Relaxed surfaces of Zr3TiO8 (I-42m)

Miller indices refer to the conventional cell with roughly a = 5.1 Å, c = 10.6 Å. A slab's termination, or an adsorbate's site, needn't be the most stable one. Unless it was free, the lattice is the bulk crystal's, which may come from another functional.

A (001) slab (16 O, 2 Ti and 6 Zr atoms), relaxed in r2SCAN with the first 8 atoms held:
24
Lattice="5.0246 0 0 0 5.0246 0 0 0 24.7389" pbc="T T F"
Zr 2.512 0 11.059
Zr 0 2.512 11.059
O 3.986 1.039 12.026
O 1.039 3.986 12.026
O 1.398 1.398 12.713
O 3.627 3.627 12.713
Zr 0 0 13.665
Ti 2.512 2.512 13.665
O 1.19 1.19 7.52
O 3.834 3.834 7.52
Ti 0 0 8.286
Zr 2.512 2.512 8.474
O 3.893 1.131 9.247
O 1.131 3.893 9.247
O 1.487 1.487 10.141
O 3.538 3.538 10.141
O 3.645 1.379 14.582
O 1.379 3.645 14.582
O 1.069 1.069 15.383
O 3.955 3.955 15.383
Zr 2.512 0 16.296
Zr 0 2.512 16.296
O 3.694 1.33 17.243
O 1.33 3.694 17.243

A (100) slab (40 O, 5 Ti and 15 Zr atoms), relaxed in r2SCAN:
60
Lattice="5.0246 0 0 0 10.4252 0 0 0 27.2784" pbc="T T F"
O 3.798 1.213 7.56
O 4.023 4.085 7.634
O 1.001 6.341 7.634
O 1.227 9.213 7.56
Zr 0 0 8.537
Zr 2.951 2.676 8.64
Ti 0 5.213 8.623
Zr 2.074 7.749 8.64
O 1.204 1.495 9.436
O 1.426 4.157 9.424
O 3.598 6.268 9.424
O 3.82 8.93 9.436
O 3.729 1.129 10.107
O 1.296 9.296 10.107
O 3.882 3.721 10.156
O 1.142 6.704 10.156
Ti 2.512 0 10.961
Zr 2.512 5.213 11.034
Zr 0.138 2.442 11.097
Zr 4.887 7.983 11.097
O 1.503 3.562 12.047
O 3.522 6.863 12.047
O 1.404 0.899 12.125
O 3.621 9.526 12.125
O 3.829 4.278 12.611
O 1.195 6.147 12.611
O 4.038 1.677 12.68
O 0.986 8.749 12.68
Zr 0 0 13.639
Zr 2.512 2.717 13.639
Ti 0 5.213 13.639
Zr 2.512 7.708 13.639
O 0.986 1.677 14.599
O 4.038 8.749 14.599
O 1.195 4.278 14.667
O 3.829 6.147 14.667
O 3.621 0.899 15.154
O 3.522 3.562 15.232
O 1.503 6.863 15.232
O 1.404 9.526 15.154
Zr 4.887 2.442 16.181
Zr 2.512 5.213 16.245
Zr 0.138 7.983 16.181
Ti 2.512 0 16.317
O 1.142 3.721 17.122
O 3.882 6.704 17.122
O 1.296 1.129 17.171
O 3.729 9.296 17.171
O 3.82 1.495 17.842
O 1.204 8.93 17.842
O 3.598 4.157 17.855
O 1.426 6.268 17.855
Zr 2.074 2.676 18.639
Zr 2.951 7.749 18.639
Zr 0 0 18.741
Ti 0 5.213 18.655
O 1.001 4.085 19.645
O 4.023 6.341 19.645
O 1.227 1.213 19.718
O 3.798 9.213 19.718

A (105) slab (48 O, 6 Ti and 18 Zr atoms), relaxed in r2SCAN with the first 29 atoms held:
72
Lattice="5.0246 0 0 -2.5123 13.6001 0 0 0 26.8549" pbc="T T F"
O 3.91 1.334 11.186
Zr 0 5.317 11.323
O -1.398 9.562 11.352
O -1.039 7.049 11.652
Ti 2.512 10.957 11.804
O 1.473 1.265 11.957
Zr 2.512 2.997 12.286
O -1.398 12.352 12.257
O 1.398 6.98 12.423
O 1.039 4.327 12.781
Zr 0 8.637 12.767
O 1.039 12.946 12.754
O 1.398 10.293 13.112
Zr 0 0.676 13.249
O 3.627 4.922 13.277
O 3.986 2.408 13.577
Ti 2.512 6.316 13.73
O -1.039 10.225 13.883
O -1.398 7.711 14.183
Zr 0 11.956 14.212
O 1.398 2.34 14.349
Zr 0 3.996 14.693
O 1.039 8.305 14.68
O -1.473 13.286 14.707
O 1.398 5.652 15.037
O 3.627 0.281 15.203
Zr 2.512 9.636 15.175
O 1.473 11.367 15.503
Ti 2.512 1.675 15.656
O 1.299 5.391 7.577
O 1.434 10.979 7.861
O 3.698 2.918 8.425
Ti 0.45 6.726 8.426
O 1.524 8.187 8.445
Zr 2.39 12.47 8.703
O -0.927 8.496 8.834
O 3.548 0.274 8.967
Zr 2.487 4.395 8.956
O 3.891 5.941 9.187
Zr 0.326 10.005 9.225
O 0.99 0.664 9.369
O -0.935 11.68 9.515
Ti -0.308 1.972 9.648
O 1.383 6.156 10.003
O 0.967 3.454 10.077
Zr 2.741 7.867 10.203
O 1.484 11.75 10.422
Zr -0.05 13.406 10.738
O 1.184 9.129 10.843
O 3.461 4.04 10.859
O -0.996 5.542 15.759
O 3.697 3.046 16.116
Zr 0.19 7.138 16.217
O -1.182 11.251 16.288
O -1.211 8.711 16.534
Zr 2.406 12.83 16.712
O 1.154 3.716 16.816
O 1.329 0.963 16.956
Zr 2.809 4.939 17.249
O 1.332 9.248 17.223
O 1.596 6.602 17.579
Ti -0.079 10.521 17.606
O 3.87 0.946 17.793
O 0.83 12.032 18.038
Zr 0.009 2.592 18.071
O -0.97 6.681 18.065
Zr 2.883 8.22 18.231
O -1.715 12.569 18.528
Zr 2.183 0.259 18.738
O 3.697 3.918 18.679
O -0.978 9.705 18.967
O 1.201 1.816 19.48

A (112) slab (32 O, 4 Ti and 12 Zr atoms), relaxed in r2SCAN with the first 20 atoms held:
48
Lattice="6.3083 0 0 0 7.1059 0 0 0 25.8274" pbc="T T F"
O 4.488 0 11.068
Zr 2.306 0 11.359
Zr 5.46 1.776 11.359
Ti 2.306 3.553 11.359
Zr 5.46 5.329 11.359
O 3.093 1.977 11.896
O 3.093 5.129 11.896
O 0.631 3.553 12.125
O 0.406 0 12.456
O 5.259 2.084 13.372
O 5.259 5.022 13.372
O 2.833 0 13.496
O 2.487 3.553 14.004
Ti 0.305 0 14.295
Zr 3.459 1.776 14.295
Zr 0.305 3.553 14.295
Zr 3.459 5.329 14.295
O 1.092 1.576 14.831
O 1.092 5.53 14.831
O 4.938 0 15.061
O 3.057 2.038 7.528
O 3.057 5.068 7.528
O 0.567 0 7.595
O 0.148 3.553 7.876
Zr 1.222 1.763 8.374
Zr 4.214 3.553 8.416
Zr 1.222 5.343 8.374
Ti 4.291 0 8.501
O 5.114 1.526 9.002
O 5.114 5.58 9.002
O 2.648 0 9.237
O 2.35 3.553 9.51
O 0.965 1.48 10.422
O 0.965 5.626 10.422
O 4.803 3.553 10.526
O 4.716 3.553 15.423
O 3.252 1.5 16.284
O 3.252 5.606 16.284
O 0.865 3.553 16.408
O 0.494 0 17
Zr 1.494 1.765 17.202
Zr 1.494 5.341 17.202
Zr 4.519 0 17.257
Ti 4.535 3.553 17.314
O 5.413 1.988 17.822
O 5.413 5.118 17.822
O 2.787 3.553 18.024
O 2.78 0 18.276

A (001) slab (24 O, 3 Ti and 9 Zr atoms), relaxed in r2SCAN with the first 16 atoms held:
36
Lattice="5.0246 0 0 0 5.0246 0 0 0 29.9515" pbc="T T F"
O 3.986 1.039 12.026
O 1.039 3.986 12.026
O 1.398 1.398 12.713
O 3.627 3.627 12.713
Zr 0 0 13.665
Ti 2.512 2.512 13.665
O 3.627 1.398 14.618
O 1.398 3.627 14.618
O 1.039 1.039 15.305
O 3.986 3.986 15.305
Zr 2.512 0 16.272
Zr 0 2.512 16.272
O 3.551 1.473 17.239
O 1.473 3.551 17.239
O 1.115 1.115 17.925
O 3.91 3.91 17.925
O 1.189 1.189 7.521
O 3.835 3.835 7.521
Ti 0 0 8.289
Zr 2.512 2.512 8.475
O 3.893 1.132 9.249
O 1.132 3.893 9.249
O 1.485 1.485 10.14
O 3.539 3.539 10.14
Zr 2.512 0 11.059
Zr 0 2.512 11.059
Ti 0 0 18.883
Zr 2.512 2.512 18.889
O 3.893 1.132 19.804
O 1.132 3.893 19.804
O 1.443 1.443 20.601
O 3.582 3.582 20.601
Zr 2.512 0 21.514
Zr 0 2.512 21.514
O 3.842 1.183 22.463
O 1.183 3.842 22.463

A (001) slab (16 O, 2 Ti and 6 Zr atoms), relaxed in RPBE with the first 8 atoms held:
24
Lattice="5.1018 0 0 0 5.1018 0 0 0 24.9259" pbc="T T F"
Zr 2.551 0 11.117
Zr 0 2.551 11.117
O 4.052 1.049 12.073
O 1.049 4.052 12.073
O 1.41 1.41 12.853
O 3.691 3.691 12.853
Zr 0 0 13.794
Ti 2.551 2.551 13.794
O 1.222 1.222 7.517
O 3.88 3.88 7.517
Ti 0 0 8.25
Zr 2.551 2.551 8.489
O 3.958 1.144 9.217
O 1.144 3.958 9.217
O 1.524 1.524 10.218
O 3.578 3.578 10.218
O 3.71 1.392 14.692
O 1.392 3.71 14.692
O 1.088 1.088 15.588
O 4.014 4.014 15.588
Zr 2.551 0 16.484
Zr 0 2.551 16.484
O 3.748 1.354 17.424
O 1.354 3.748 17.424

A (001) slab with H added as an adsorbate (1 H, 16 O, 2 Ti and 6 Zr atoms, net moment 1 μB), relaxed in RPBE with the first 16 atoms held:
25
Lattice="5.1018 0 0 0 5.1018 0 0 0 24.9259" pbc="T T F"
O 3.748 1.354 6.252
O 1.354 3.748 6.252
Zr 2.551 0 7.192
Zr 0 2.551 7.192
O 1.088 1.088 8.088
O 4.014 4.014 8.088
O 3.71 1.392 8.984
O 1.392 3.71 8.984
Zr 0 0 9.882
Ti 2.551 2.551 9.882
O 1.41 1.41 10.823
O 3.691 3.691 10.823
O 4.052 1.049 11.603
O 1.049 4.052 11.603
Zr 2.551 0 12.559
Zr 0 2.551 12.559
O 1.28 1.275 13.47
O 3.539 3.549 13.579
O 3.645 0.963 14.399
O 0.927 3.607 14.393
Zr 2.276 2.276 15.158
Ti 4.54 4.541 15.249
O 0.977 0.918 16.256
O 3.433 3.521 16.303
H 1.354 0.501 17.048

A (001) slab with H added as an adsorbate (1 H, 16 O, 2 Ti and 6 Zr atoms, net moment 0.9 μB), relaxed in RPBE with the first 16 atoms held:
25
Lattice="5.1018 0 0 0 5.1018 0 0 0 24.9259" pbc="T T F"
O 1.222 1.222 6.267
O 3.88 3.88 6.267
Ti 0 0 7
Zr 2.551 2.551 7.239
O 3.958 1.144 7.967
O 1.144 3.958 7.967
O 1.524 1.524 8.968
O 3.578 3.578 8.968
Zr 2.551 0 9.867
Zr 0 2.551 9.867
O 4.052 1.049 10.823
O 1.049 4.052 10.823
O 1.41 1.41 11.603
O 3.691 3.691 11.603
Zr 0 0 12.544
Ti 2.551 2.551 12.544
O 1.378 3.724 13.517
O 3.722 1.378 13.57
O 1.076 1.076 14.323
O 4.024 4.023 14.317
Zr 2.624 0.098 15.139
Zr 4.998 2.477 15.14
O 3.706 1.392 16.255
O 1.37 3.728 16.317
H 1.802 3.298 17.073

A (001) slab with H added as an adsorbate (1 H, 16 O, 2 Ti and 6 Zr atoms, net moment 1 μB), relaxed in RPBE with the first 16 atoms held:
25
Lattice="5.1018 0 0 0 5.1018 0 0 0 24.9259" pbc="T T F"
O 3.748 1.354 6.252
O 1.354 3.748 6.252
Zr 2.551 0 7.192
Zr 0 2.551 7.192
O 1.088 1.088 8.088
O 4.014 4.014 8.088
O 3.71 1.392 8.984
O 1.392 3.71 8.984
Zr 0 0 9.882
Ti 2.551 2.551 9.882
O 1.41 1.41 10.823
O 3.691 3.691 10.823
O 4.052 1.049 11.603
O 1.049 4.052 11.603
Zr 2.551 0 12.559
Zr 0 2.551 12.559
O 3.429 3.428 13.443
O 1.286 1.287 13.5
O 3.655 0.892 14.469
O 0.895 3.657 14.471
Zr 2.405 2.406 15.116
Ti 4.786 4.787 15.417
O 3.559 3.557 16.233
O 1.058 1.059 16.298
H 1.047 1.08 17.266
